Relaxed crystal structures

Ga8Ge (Fmmm), relaxed in r2SCAN+rVV10:
{"group": "Fmmm", "cell": {"a": 2.775, "b": 14.923, "c": 15.54}, "sites": [["Ga", "8h", 0, 0.3339, 0], ["Ga", "8i", 0, 0, 0.1692], ["Ga", "16m", 0, 0.1666, 0.329], ["Ge", "4a", 0, 0, 0]]}

RbPd2Ge2 (I4/mmm), relaxed in r2SCAN+rVV10:
{"group": "I4/mmm", "cell": {"a": 4.164, "c": 13.643}, "sites": [["Rb", "2a", 0, 0, 0], ["Pd", "4d", 0, 0.5, 0.25], ["Ge", "4e", 0, 0, 0.3477]]}

KNi2AlGe (P4/nmm), relaxed in r2SCAN+rVV10:
{"group": "P4/nmm", "origin": 2, "cell": {"a": 3.962, "c": 12.753}, "sites": [["K", "2c", 0.25, 0.25, 0.6497], ["Al", "2c", 0.25, 0.25, 0.995], ["Ni", "4f", 0.75, 0.25, 0.1146], ["Ge", "2c", 0.25, 0.25, 0.2171]]}

KPd2InGe (P4/nmm), relaxed in r2SCAN+rVV10:
{"group": "P4/nmm", "origin": 2, "cell": {"a": 4.558, "c": 10.461}, "sites": [["K", "2c", 0.25, 0.25, 0.6076], ["In", "2c", 0.25, 0.25, 0.9866], ["Pd", "4f", 0.75, 0.25, 0.1566], ["Ge", "2c", 0.25, 0.25, 0.2666]]}

CsPd2InGe (P4/nmm), no spin, relaxed in r2SCAN+rVV10:
{"group": "P4/nmm", "origin": 2, "cell": {"a": 4.547, "c": 11.685}, "sites": [["Cs", "2c", 0.25, 0.25, 0.6125], ["In", "2c", 0.25, 0.25, 0.9876], ["Pd", "4f", 0.75, 0.25, 0.1404], ["Ge", "2c", 0.25, 0.25, 0.2394]]}

CsPd2AlGe (P4/nmm), relaxed in r2SCAN+rVV10:
{"group": "P4/nmm", "origin": 2, "cell": {"a": 4.283, "c": 12.311}, "sites": [["Cs", "2c", 0.25, 0.25, 0.6193], ["Al", "2c", 0.25, 0.25, 0.993], ["Pd", "4f", 0.75, 0.25, 0.1207], ["Ge", "2c", 0.25, 0.25, 0.2334]]}

CsCu2ZnGe (P4/nmm), relaxed in r2SCAN+rVV10:
{"group": "P4/nmm", "origin": 2, "cell": {"a": 4.105, "c": 12.404}, "sites": [["Cs", "2c", 0.25, 0.25, 0.6207], ["Zn", "2c", 0.25, 0.25, 0.9992], ["Cu", "4f", 0.75, 0.25, 0.1198], ["Ge", "2c", 0.25, 0.25, 0.2265]]}

Cs2Pd4Al3Ge2 (P-3m1), relaxed in r2SCAN+rVV10:
{"group": "P-3m1", "cell": {"a": 4.295, "c": 17.024}, "sites": [["Al", "1a", 0, 0, 0], ["Pd", "2d", "1/3", "2/3", 0.0467], ["Al", "2d", "1/3", "2/3", 0.89], ["Pd", "2c", 0, 0, 0.1514], ["Ge", "2d", "1/3", "2/3", 0.2021], ["Cs", "2d", "1/3", "2/3", 0.6538]]}

Cs2Pd4In3Ge2 (P-3m1), no spin, relaxed in r2SCAN+rVV10:
{"group": "P-3m1", "cell": {"a": 4.497, "c": 17.261}, "sites": [["In", "1a", 0, 0, 0], ["Pd", "2d", "1/3", "2/3", 0.0527], ["In", "2d", "1/3", "2/3", 0.8822], ["Pd", "2c", 0, 0, 0.1697], ["Ge", "2d", "1/3", "2/3", 0.2071], ["Cs", "2d", "1/3", "2/3", 0.6528]]}

CsCo3Ge4 (R-3m), relaxed in r2SCAN+rVV10:
{"group": "R-3m", "cell": {"a": 4.94, "c": 43.073}, "sites": [["Cs", "6c", 0, 0, 0.1375], ["Co", "18h", 0.5004, 0.4996, 0.0444], ["Ge", "6c", 0, 0, 0.0444], ["Ge", "6c", 0, 0, 0.3334], ["Ge", "6c", 0, 0, 0.4222], ["Ge", "6c", 0, 0, 0.2441]]}

Cs2Ni3Ge5 (R-3m), relaxed in r2SCAN+rVV10:
{"group": "R-3m", "cell": {"a": 4.96, "c": 31.801}, "sites": [["Cs", "6c", 0, 0, 0.1275], ["Ni", "9e", 0.5, 0, 0], ["Ge", "3a", 0, 0, 0], ["Ge", "6c", 0, 0, 0.3958], ["Ge", "6c", 0, 0, 0.2708]]}

CsNi3Ge4 (R-3m), no spin, relaxed in r2SCAN+rVV10:
{"group": "R-3m", "cell": {"a": 5.021, "c": 42.067}, "sites": [["Cs", "6c", 0, 0, 0.1381], ["Ni", "18h", 0.5001, 0.4999, 0.0449], ["Ge", "6c", 0, 0, 0.0313], ["Ge", "6c", 0, 0, 0.3334], ["Ge", "6c", 0, 0, 0.424], ["Ge", "6c", 0, 0, 0.2426]]}

CsNi3Ge3Si (R-3m), no spin, relaxed in r2SCAN+rVV10:
{"group": "R-3m", "cell": {"a": 4.966, "c": 42.395}, "sites": [["Cs", "6c", 0, 0, 0.1374], ["Ni", "18h", 0.5001, 0.4999, 0.0427], ["Ge", "6c", 0, 0, 0.03], ["Si", "6c", 0, 0, 0.3334], ["Ge", "6c", 0, 0, 0.4223], ["Ge", "6c", 0, 0, 0.2442]]}

CsNi3Ge2Si2 (R-3m), no spin, relaxed in r2SCAN+rVV10:
{"group": "R-3m", "cell": {"a": 4.866, "c": 43.595}, "sites": [["Cs", "6c", 0, 0, 0.1367], ["Ni", "18h", 0.5001, 0.4999, 0.0417], ["Si", "6c", 0, 0, 0.0279], ["Si", "6c", 0, 0, 0.3334], ["Ge", "6c", 0, 0, 0.4207], ["Ge", "6c", 0, 0, 0.2459]]}

CsNi3Ge2Si2 (R-3m), relaxed in PBEsol:
{"group": "R-3m", "cell": {"a": 4.861, "c": 44.377}, "sites": [["Cs", "6c", 0, 0, 0.1336], ["Ni", "18h", 0.5001, 0.4999, 0.041], ["Si", "6c", 0, 0, 0.0275], ["Si", "6c", 0, 0, 0.3334], ["Ge", "6c", 0, 0, 0.4193], ["Ge", "6c", 0, 0, 0.2473]]}

CsNi3Ge4 (R-3m), relaxed in PBEsol:
{"group": "R-3m", "cell": {"a": 5.01, "c": 42.581}, "sites": [["Cs", "6c", 0, 0, 0.1357], ["Ni", "18h", 0.5001, 0.4999, 0.0446], ["Ge", "6c", 0, 0, 0.0311], ["Ge", "6c", 0, 0, 0.3334], ["Ge", "6c", 0, 0, 0.4232], ["Ge", "6c", 0, 0, 0.2433]]}

CsNi3Ge2Si2 (R-3m), relaxed in r2SCAN+rVV10:
{"group": "R-3m", "cell": {"a": 4.866, "c": 43.603}, "sites": [["Cs", "6c", 0, 0, 0.1366], ["Ni", "18h", 0.5001, 0.4999, 0.0416], ["Si", "6c", 0, 0, 0.0279], ["Si", "6c", 0, 0, 0.3334], ["Ge", "6c", 0, 0, 0.4207], ["Ge", "6c", 0, 0, 0.2459]]}

CsPd2AlGe (P4/nmm), relaxed in PBEsol:
{"group": "P4/nmm", "origin": 2, "cell": {"a": 4.259, "c": 14.481}, "sites": [["Cs", "2c", 0.25, 0.25, 0.6709], ["Al", "2c", 0.25, 0.25, 0.9934], ["Pd", "4f", 0.75, 0.25, 0.1033], ["Ge", "2c", 0.25, 0.25, 0.1989]]}

CsPd2AlGe (P4/nmm), relaxed in r2SCAN+rVV10:
{"group": "P4/nmm", "origin": 2, "cell": {"a": 4.153, "c": 14.487}, "sites": [["Cs", "2c", 0.25, 0.25, 0.2529], ["Al", "2a", 0.75, 0.25, 0], ["Pd", "2c", 0.25, 0.25, 0.9069], ["Pd", "2b", 0.75, 0.25, 0.5], ["Ge", "2c", 0.25, 0.25, 0.5923]]}

CsPd2AlGe (I4/mmm), relaxed in r2SCAN+rVV10:
{"group": "I4/mmm", "cell": {"a": 4.234, "c": 24.924}, "sites": [["Al", "2a", 0, 0, 0], ["Al", "2b", 0, 0, 0.5], ["Pd", "8g", 0, 0.5, 0.0604], ["Ge", "4e", 0, 0, 0.1191], ["Cs", "4e", 0, 0, 0.3081]]}
